Relaxed structures from a DFT study of O on Si's site at the coherent twin boundary on (111) in SiC (F-43m)

They can include metastable forms and reference structures, such as a clean host or a free molecule. Learned potentials proposed many of the starting structures, and made any amorphous part.

A guest at one site (C168OSi167), relaxed in r2SCAN:
336
Lattice="9.2414 -5.3355 0 0 10.671 0 0 0 35.2273" pbc="T T T"
C 4.615 -2.664 1.867
C 7.699 -2.665 1.875
C 0 0.001 1.868
C 3.083 0.002 1.863
C 6.162 0.002 1.876
C 1.538 2.668 1.874
C 4.62 2.668 1.876
C 7.7 2.67 1.874
C 0 5.336 1.876
C 3.079 5.334 1.876
C 6.158 5.337 1.875
C 1.54 8 1.863
Si 6.152 -3.552 2.496
Si 9.238 -3.557 2.499
Si 1.546 -0.892 2.478
Si 4.62 -0.887 2.498
Si 7.701 -0.887 2.506
Si 3.08 1.778 2.497
Si 6.161 1.78 2.505
Si 1.539 4.446 2.505
Si 4.619 4.446 2.506
Si 7.7 4.45 2.499
Si 0 7.116 2.497
Si 3.079 7.114 2.498
C 9.239 -3.562 4.388
C 6.145 -3.547 4.375
C 1.555 -0.897 4.352
C 4.622 -0.885 4.386
C 7.703 -0.883 4.397
C 3.078 1.774 4.388
C 6.162 1.782 4.394
C 1.538 4.444 4.394
C 4.617 4.442 4.397
C 7.704 4.451 4.388
C 0.003 7.119 4.388
C 3.078 7.112 4.386
Si 7.69 -4.439 5.007
Si 3.089 -1.783 5.011
Si 6.16 -1.773 5.02
Si 9.24 -1.783 5.022
Si 1.536 0.865 4.979
Si 4.62 0.89 5.018
Si 7.707 0.902 5.022
Si 3.073 3.547 5.022
Si 6.164 3.561 5.022
Si 1.54 6.225 5.018
Si 4.616 6.223 5.02
Si 0.019 8.909 4.979
C 7.482 -4.319 6.83
C 3.112 -1.796 6.902
C 9.235 -1.787 6.91
C 6.158 -1.743 6.908
C 1.519 0.728 6.862
C 4.618 0.895 6.905
C 7.732 0.944 6.909
C 3.048 3.504 6.909
C 6.166 3.567 6.91
C 1.534 6.225 6.905
C 4.589 6.21 6.908
C 0.13 8.992 6.862
O 0.32 -0.184 7.259
Si 4.635 -2.675 7.542
Si 7.689 -2.646 7.55
Si 3.104 -0.038 7.548
Si 6.171 0.035 7.542
Si 4.62 2.663 7.544
Si 0.004 5.339 7.544
Si 3.056 5.31 7.542
Si 6.137 5.336 7.55
Si 1.585 8.002 7.548
Si 1.484 2.587 7.55
Si 7.744 2.757 7.55
C 4.623 -2.669 9.436
C 7.696 -2.66 9.437
C 3.086 -0.006 9.437
C 6.165 0.009 9.435
C 1.534 2.652 9.436
C 4.624 2.668 9.436
C 7.712 2.682 9.436
C 0.002 5.333 9.436
C 3.075 5.328 9.435
C 6.152 5.337 9.437
C 1.548 8.002 9.437
C 9.238 -5.333 9.687
Si 7.684 -4.436 10.063
Si 3.085 -1.78 10.069
Si 6.16 -1.773 10.063
Si 9.239 -1.783 10.064
Si 1.554 0.888 10.084
Si 4.624 0.891 10.065
Si 7.706 0.895 10.058
Si 3.078 3.55 10.058
Si 6.164 3.562 10.064
Si 1.541 6.221 10.065
Si 4.616 6.223 10.063
Si 0.009 8.882 10.084
C 7.704 0.89 11.948
C 3.081 3.555 11.948
C 7.69 -4.439 11.965
C 3.083 -1.779 11.954
C 6.159 -1.775 11.95
C 1.555 0.892 11.975
C 4.624 0.891 11.952
C 0.001 3.555 11.95
C 6.163 3.557 11.95
C 1.541 6.222 11.952
C 4.618 6.225 11.95
C 0.005 8.879 11.975
Si 6.155 -3.553 12.585
Si 1.543 -0.891 12.589
Si 4.622 -0.888 12.581
Si 7.702 -0.889 12.577
Si 0 1.777 12.582
Si 3.088 1.781 12.59
Si 6.165 1.779 12.579
Si 1.542 4.443 12.579
Si 4.622 4.446 12.577
Si 7.703 4.448 12.582
Si 0.002 7.107 12.59
Si 3.08 7.113 12.581
C 6.158 -3.555 14.471
C 1.543 -0.89 14.474
C 4.621 -0.888 14.468
C 7.702 -0.889 14.465
C 0.001 1.779 14.469
C 3.086 1.781 14.474
C 6.163 1.779 14.466
C 1.542 4.445 14.466
C 4.622 4.446 14.465
C 7.702 4.446 14.469
C 0.001 7.109 14.474
C 3.08 7.114 14.468
Si 4.619 -2.667 15.097
Si 7.701 -2.668 15.095
Si 0.001 0 15.096
Si 3.082 0.001 15.098
Si 6.162 0 15.094
Si 1.542 2.667 15.096
Si 4.625 2.669 15.097
Si 7.703 2.667 15.096
Si 0.001 5.332 15.097
Si 3.081 5.335 15.094
Si 6.161 5.336 15.095
Si 1.541 8.002 15.098
C 4.62 -2.667 16.984
C 7.702 -2.667 16.982
C 0.001 0 16.983
C 3.082 0 16.984
C 6.162 0 16.982
C 1.541 2.668 16.983
C 4.623 2.669 16.984
C 7.702 2.668 16.983
C 0.001 5.334 16.984
C 3.081 5.335 16.982
C 6.161 5.336 16.982
C 1.541 8.003 16.984
Si 7.702 -4.446 17.609
Si 3.081 -1.778 17.611
Si 6.161 -1.778 17.609
Si 1.541 0.889 17.61
Si 4.622 0.89 17.61
Si 7.702 0.889 17.61
Si 0.001 3.556 17.61
Si 3.082 3.557 17.61
Si 6.163 3.558 17.61
Si 1.541 6.224 17.61
Si 4.621 6.225 17.609
Si 0.001 8.892 17.61
C 7.702 -4.446 19.496
C 3.081 -1.778 19.498
C 6.162 -1.778 19.496
C 1.541 0.889 19.497
C 4.622 0.89 19.497
C 7.702 0.889 19.496
C 0.001 3.557 19.497
C 3.081 3.557 19.496
C 6.162 3.557 19.497
C 1.541 6.224 19.497
C 4.621 6.225 19.496
C 0.001 8.893 19.497
Si 6.161 -3.557 20.123
Si 1.541 -0.889 20.124
Si 4.621 -0.889 20.124
Si 7.702 -0.889 20.123
Si 0.001 1.778 20.124
Si 3.081 1.779 20.123
Si 6.162 1.779 20.124
Si 1.541 4.446 20.124
Si 4.621 4.446 20.123
Si 7.702 4.447 20.124
Si 0.001 7.114 20.123
Si 3.081 7.114 20.124
C 6.161 -3.557 22.01
C 1.541 -0.889 22.011
C 4.621 -0.889 22.01
C 7.702 -0.889 22.01
C 0 1.779 22.011
C 3.081 1.779 22.01
C 6.162 1.779 22.01
C 1.541 4.446 22.01
C 4.621 4.447 22.01
C 7.702 4.447 22.011
C 0.001 7.114 22.01
C 3.081 7.114 22.01
Si 4.621 -2.667 22.637
Si 7.702 -2.668 22.637
Si 0 0 22.637
Si 3.081 0 22.637
Si 6.161 0 22.637
Si 1.541 2.668 22.637
Si 4.621 2.668 22.637
Si 7.702 2.668 22.637
Si 0 5.336 22.637
Si 3.081 5.336 22.637
Si 6.161 5.336 22.637
Si 1.541 8.003 22.637
C 4.621 -2.667 24.523
C 7.701 -2.667 24.523
C 0 0 24.523
C 3.081 0 24.523
C 6.161 0 24.523
C 1.541 2.668 24.523
C 4.621 2.668 24.523
C 7.702 2.668 24.523
C 0 5.336 24.523
C 3.081 5.336 24.523
C 6.161 5.336 24.523
C 1.541 8.004 24.523
Si 7.701 -4.446 25.155
Si 3.081 -1.778 25.155
Si 6.161 -1.778 25.155
Si 1.54 0.89 25.155
Si 4.621 0.89 25.155
Si 7.701 0.89 25.155
Si 0 3.557 25.155
Si 3.081 3.557 25.155
Si 6.161 3.557 25.155
Si 1.54 6.225 25.155
Si 4.621 6.225 25.155
Si 0 8.893 25.155
C 7.701 -4.446 27.047
C 3.081 -1.778 27.046
C 6.161 -1.778 27.047
C 1.54 0.89 27.047
C 4.621 0.89 27.047
C 7.701 0.89 27.047
C 0 3.557 27.047
C 3.081 3.557 27.047
C 6.161 3.558 27.047
C 1.54 6.225 27.047
C 4.621 6.225 27.047
C 0 8.893 27.047
Si 4.621 -2.667 27.672
Si 7.701 -2.667 27.672
Si 0 0.001 27.672
Si 3.081 0.001 27.672
Si 6.161 0.001 27.672
Si 1.54 2.668 27.672
Si 4.621 2.668 27.672
Si 7.701 2.668 27.672
Si 0 5.336 27.672
Si 3.08 5.336 27.672
Si 6.161 5.336 27.672
Si 1.54 8.004 27.672
C 4.62 -2.667 29.558
C 7.701 -2.667 29.558
C -0.001 0.001 29.558
C 3.08 0.001 29.558
C 6.161 0.001 29.558
C 1.54 2.668 29.558
C 4.621 2.668 29.558
C 7.701 2.669 29.558
C 0 5.336 29.558
C 3.08 5.336 29.558
C 6.161 5.336 29.558
C 1.54 8.004 29.558
Si 6.16 -3.556 30.185
Si 1.54 -0.888 30.185
Si 4.621 -0.888 30.185
Si 7.701 -0.889 30.186
Si -0.001 1.779 30.185
Si 3.08 1.779 30.185
Si 6.161 1.779 30.185
Si 1.54 4.446 30.185
Si 4.62 4.447 30.186
Si 7.701 4.447 30.185
Si 0 7.115 30.185
Si 3.08 7.114 30.185
C 6.16 -3.556 32.072
C 9.24 -3.556 32.072
C 1.539 -0.888 32.071
C 4.621 -0.888 32.071
C 7.701 -0.888 32.073
C 3.08 1.779 32.072
C 6.161 1.78 32.072
C 1.54 4.446 32.072
C 4.62 4.447 32.073
C 7.7 4.447 32.072
C 0 7.114 32.072
C 3.08 7.114 32.071
Si 7.7 -4.445 32.699
Si 3.08 -1.778 32.696
Si 6.16 -1.777 32.699
Si 1.54 0.89 32.698
Si 4.621 0.89 32.698
Si 7.701 0.89 32.7
Si -0.001 3.558 32.7
Si 3.08 3.557 32.7
Si 6.16 3.558 32.7
Si 1.54 6.224 32.698
Si 4.62 6.225 32.699
Si -0.001 8.893 32.698
C 7.699 -4.445 34.586
C 3.079 -1.777 34.581
C 6.16 -1.777 34.586
C 9.24 -1.778 34.587
C 1.54 0.891 34.584
C 4.622 0.891 34.585
C 7.701 0.89 34.587
C 3.08 3.557 34.587
C 6.16 3.558 34.587
C 9.24 3.558 34.584
C 1.54 6.223 34.585
C 4.619 6.226 34.586
Si 9.24 -5.334 35.21
Si 4.618 -2.666 35.21
Si 7.7 -2.666 35.215
Si 3.082 0.002 35.207
Si 6.161 0.001 35.215
Si 1.539 2.668 35.214
Si 4.621 2.669 35.215
Si 7.7 2.669 35.214
Si 0 5.336 35.215
Si 3.08 5.335 35.215
Si 6.159 5.336 35.215
Si 1.54 8.002 35.207

A guest at one site (C168OSi167), relaxed in r2SCAN:
336
Lattice="9.2414 -5.3355 0 0 10.671 0 0 0 35.2273" pbc="T T T"
C 7.702 -2.689 1.884
C 3.081 -0.019 1.882
C 6.165 -0.021 1.884
C 1.54 2.648 1.884
C 4.62 2.647 1.884
C 7.702 2.649 1.878
C 0.001 5.314 1.883
C 3.079 5.314 1.883
C 6.157 5.315 1.884
C 1.54 7.985 1.88
C 4.619 7.984 1.878
C -0.001 10.653 1.882
Si 4.622 -0.909 2.508
Si 7.705 -0.913 2.516
Si 0.001 1.758 2.514
Si 3.079 1.758 2.514
Si 6.164 1.758 2.508
Si 1.54 4.424 2.515
Si 4.617 4.423 2.516
Si 7.699 4.426 2.508
Si 0 7.092 2.506
Si 3.08 7.092 2.506
Si 6.158 7.094 2.508
Si 1.54 9.763 2.509
C 4.623 -0.912 4.394
C 7.708 -0.919 4.408
C 0.002 1.753 4.405
C 3.078 1.753 4.405
C 6.166 1.755 4.393
C 1.54 4.419 4.407
C 4.613 4.416 4.408
C 7.699 4.423 4.394
C 0.001 7.086 4.39
C 3.079 7.086 4.39
C 6.155 7.091 4.393
C 1.54 9.759 4.396
Si 6.161 -1.803 5.026
Si 1.54 0.863 5.036
Si 4.627 0.868 5.02
Si 7.705 0.863 5.024
Si 0.009 3.525 5.047
Si 3.071 3.525 5.047
Si 6.161 3.532 5.026
Si 9.24 3.528 5.014
Si 1.54 6.199 5.024
Si 4.617 6.198 5.024
Si 7.695 6.204 5.02
Si 3.081 8.863 5.014
C 6.16 -1.803 6.913
C 1.54 0.844 6.942
C 4.629 0.872 6.897
C 7.706 0.858 6.909
C 6.161 3.532 6.913
C 9.24 3.519 6.89
C 1.54 6.196 6.911
C 4.615 6.194 6.909
C 7.692 6.207 6.897
C 3.081 8.855 6.89
C 0.017 3.515 6.95
C 3.063 3.515 6.95
Si 3.099 -0.041 7.525
Si 6.162 -0.022 7.542
Si 7.703 2.639 7.538
Si 0.005 5.307 7.549
Si 3.075 5.307 7.549
Si 6.159 5.313 7.542
Si 9.223 5.295 7.525
Si 1.54 7.98 7.531
Si 4.619 7.975 7.538
Si 7.699 -2.693 7.55
Si 1.54 2.587 7.625
Si 4.622 2.643 7.55
C 3.3 -0.136 9.345
C 9.022 5.199 9.345
C 7.697 -2.678 9.444
C 6.182 -0.014 9.436
C 7.694 2.633 9.431
C 4.625 2.657 9.444
C 0.01 5.318 9.44
C 3.07 5.318 9.44
C 6.14 5.321 9.436
C 1.54 7.986 9.425
C 4.627 7.968 9.431
C 1.54 2.624 9.612
Si 6.154 -1.787 10.059
Si 9.214 -1.778 10.099
Si 4.642 0.887 10.064
Si 7.707 0.872 10.062
Si 6.168 3.549 10.059
Si 9.237 3.527 10.051
Si 3.108 3.558 10.099
Si 1.54 6.215 10.061
Si 4.614 6.208 10.062
Si 7.679 6.222 10.064
Si 3.084 8.863 10.051
O 1.54 1.252 10.333
C 7.697 -4.424 11.948
C 3.078 -1.753 11.93
C 6.156 -1.757 11.948
C 4.624 0.912 11.948
C 7.701 0.914 11.95
C 1.54 1.048 11.869
C 6.166 3.578 11.948
C 1.54 6.246 11.947
C 4.62 6.249 11.95
C 0.002 8.918 11.93
C 9.221 -1.735 11.97
C 3.101 3.601 11.97
Si 1.54 -0.825 12.485
Si 6.157 -3.532 12.575
Si 9.213 -3.502 12.574
Si 4.616 -0.866 12.569
Si 7.686 -0.855 12.586
Si 3.108 1.833 12.574
Si 6.164 1.803 12.575
Si 1.54 4.475 12.582
Si 4.635 4.48 12.586
Si 7.705 4.47 12.569
Si 0.003 7.141 12.571
Si 3.077 7.141 12.571
C 1.54 -0.828 14.405
C 6.161 -3.531 14.463
C 4.618 -0.863 14.458
C 7.696 -0.859 14.469
C 0 1.809 14.458
C 3.08 1.809 14.458
C 6.16 1.805 14.463
C 1.54 4.476 14.466
C 4.626 4.477 14.469
C 7.703 4.472 14.458
C 0 7.145 14.456
C 3.08 7.145 14.456
Si 4.62 -2.64 15.088
Si 7.698 -2.638 15.091
Si 0 0.032 15.075
Si 3.08 0.032 15.075
Si 6.156 0.027 15.092
Si 9.24 0.031 15.09
Si 1.54 2.697 15.088
Si 4.623 2.697 15.091
Si 7.701 2.695 15.088
Si 3.081 5.366 15.09
Si 6.165 5.363 15.092
Si 1.54 8.047 15.062
C 4.621 -2.644 16.975
C 7.702 -2.643 16.977
C 0.002 0.025 16.966
C 3.078 0.025 16.966
C 6.158 0.024 16.978
C 1.54 2.693 16.974
C 4.62 2.692 16.977
C 7.701 2.692 16.975
C -0.001 5.362 16.975
C 3.081 5.362 16.975
C 6.163 5.36 16.978
C 1.54 8.038 16.957
Si 7.703 -4.423 17.602
Si 3.08 -1.753 17.598
Si 6.16 -1.755 17.604
Si 1.54 0.913 17.6
Si 4.618 0.913 17.602
Si 7.7 0.913 17.604
Si 0 3.582 17.603
Si 3.08 3.582 17.603
Si 6.161 3.58 17.604
Si 4.622 6.249 17.604
Si 1.54 6.255 17.596
Si 0 8.919 17.598
C 7.703 -4.427 19.49
C 3.08 -1.758 19.487
C 6.161 -1.759 19.491
C 1.54 0.909 19.488
C 4.619 0.909 19.49
C 7.7 0.909 19.491
C 0 3.578 19.49
C 3.08 3.578 19.49
C 6.161 3.576 19.491
C 1.54 6.248 19.485
C 4.621 6.244 19.491
C 0 8.913 19.487
Si 6.162 -3.539 20.119
Si 1.54 -0.87 20.117
Si 4.62 -0.871 20.118
Si 7.701 -0.87 20.119
Si 0.001 1.798 20.118
Si 3.079 1.798 20.118
Si 6.16 1.797 20.119
Si 1.54 4.468 20.116
Si 4.621 4.465 20.119
Si 7.702 4.465 20.118
Si 0 7.134 20.117
Si 3.08 7.134 20.117
C 6.161 -3.543 22.006
C 1.54 -0.875 22.005
C 4.62 -0.875 22.005
C 7.701 -0.875 22.006
C 0 1.793 22.005
C 3.08 1.793 22.005
C 6.16 1.793 22.006
C 1.54 4.462 22.004
C 4.621 4.461 22.006
C 7.701 4.46 22.005
C 0 7.129 22.005
C 3.08 7.129 22.005
Si 4.621 -2.654 22.633
Si 7.701 -2.654 22.634
Si 0 0.013 22.633
Si 3.08 0.013 22.633
Si 6.16 0.013 22.634
Si 1.54 2.682 22.633
Si 4.62 2.681 22.634
Si 7.701 2.681 22.633
Si 0 5.349 22.633
Si 3.08 5.349 22.633
Si 6.161 5.349 22.634
Si 1.54 8.017 22.633
C 4.621 -2.659 24.52
C 7.701 -2.659 24.521
C 0 0.009 24.52
C 3.08 0.009 24.52
C 6.161 0.009 24.521
C 1.54 2.677 24.52
C 4.62 2.676 24.521
C 7.701 2.676 24.52
C 0 5.344 24.52
C 3.08 5.344 24.52
C 6.161 5.344 24.521
C 1.54 8.012 24.52
Si 7.701 -4.439 25.154
Si 3.08 -1.771 25.154
Si 6.161 -1.771 25.154
Si 1.54 0.897 25.154
Si 4.62 0.897 25.154
Si 7.701 0.897 25.154
Si 0 3.565 25.154
Si 3.08 3.565 25.154
Si 6.161 3.565 25.154
Si 1.54 6.233 25.154
Si 4.621 6.233 25.154
Si 0 8.9 25.154
C 7.701 -4.444 27.047
C 3.08 -1.776 27.046
C 6.161 -1.776 27.047
C 1.54 0.892 27.046
C 4.621 0.892 27.047
C 7.701 0.892 27.047
C 0 3.56 27.047
C 3.08 3.56 27.047
C 6.161 3.56 27.047
C 1.54 6.228 27.047
C 4.62 6.227 27.047
C 0 8.895 27.046
Si 4.62 -2.666 27.674
Si 7.701 -2.666 27.674
Si 0 0.002 27.673
Si 3.08 0.002 27.673
Si 6.161 0.002 27.674
Si 1.54 2.67 27.674
Si 4.621 2.67 27.674
Si 7.701 2.67 27.674
Si 0 5.337 27.674
Si 3.08 5.337 27.674
Si 6.161 5.337 27.674
Si 1.54 8.005 27.673
C 7.701 -2.671 29.561
C 3.08 -0.003 29.56
C 6.161 -0.003 29.561
C 1.54 2.665 29.561
C 4.621 2.665 29.561
C 7.701 2.665 29.561
C 0 5.332 29.561
C 3.08 5.332 29.561
C 6.161 5.332 29.561
C 1.54 8 29.56
C 4.62 8 29.561
C 0 10.668 29.56
Si 4.621 -0.893 30.19
Si 7.701 -0.893 30.19
Si 0 1.774 30.19
Si 3.08 1.774 30.19
Si 6.161 1.774 30.19
Si 1.54 4.442 30.19
Si 4.62 4.442 30.19
Si 7.701 4.442 30.19
Si 0 7.11 30.19
Si 3.08 7.11 30.19
Si 6.161 7.11 30.19
Si 1.54 9.778 30.189
C 4.621 -0.898 32.077
C 7.701 -0.898 32.077
C 0 1.77 32.077
C 3.081 1.77 32.077
C 6.161 1.77 32.077
C 1.54 4.437 32.077
C 4.62 4.437 32.077
C 7.701 4.438 32.077
C 0 7.105 32.077
C 3.08 7.105 32.077
C 6.16 7.105 32.077
C 1.54 9.773 32.076
Si 6.161 -1.788 32.706
Si 1.54 0.88 32.706
Si 4.621 0.88 32.706
Si 7.701 0.879 32.706
Si 0 3.547 32.706
Si 3.08 3.547 32.706
Si 6.16 3.547 32.706
Si 1.54 6.215 32.706
Si 4.62 6.215 32.706
Si 7.7 6.215 32.706
Si 0 8.883 32.705
Si 3.08 8.883 32.705
C 6.161 -1.793 34.593
C 1.54 0.875 34.593
C 4.622 0.875 34.594
C 7.702 0.875 34.593
C 0 3.542 34.594
C 3.08 3.542 34.594
C 6.16 3.542 34.593
C 1.54 6.21 34.594
C 4.619 6.21 34.593
C 7.7 6.21 34.594
C 0 8.879 34.592
C 3.08 8.879 34.592
Si 7.701 -2.683 35.223
Si 3.081 -0.015 35.222
Si 6.163 -0.016 35.223
Si 1.54 2.652 35.223
Si 4.62 2.652 35.223
Si 7.701 2.653 35.22
Si 0 5.319 35.222
Si 3.08 5.319 35.222
Si 6.159 5.32 35.223
Si 1.54 7.989 35.22
Si 4.62 7.988 35.22
Si -0.001 10.656 35.222
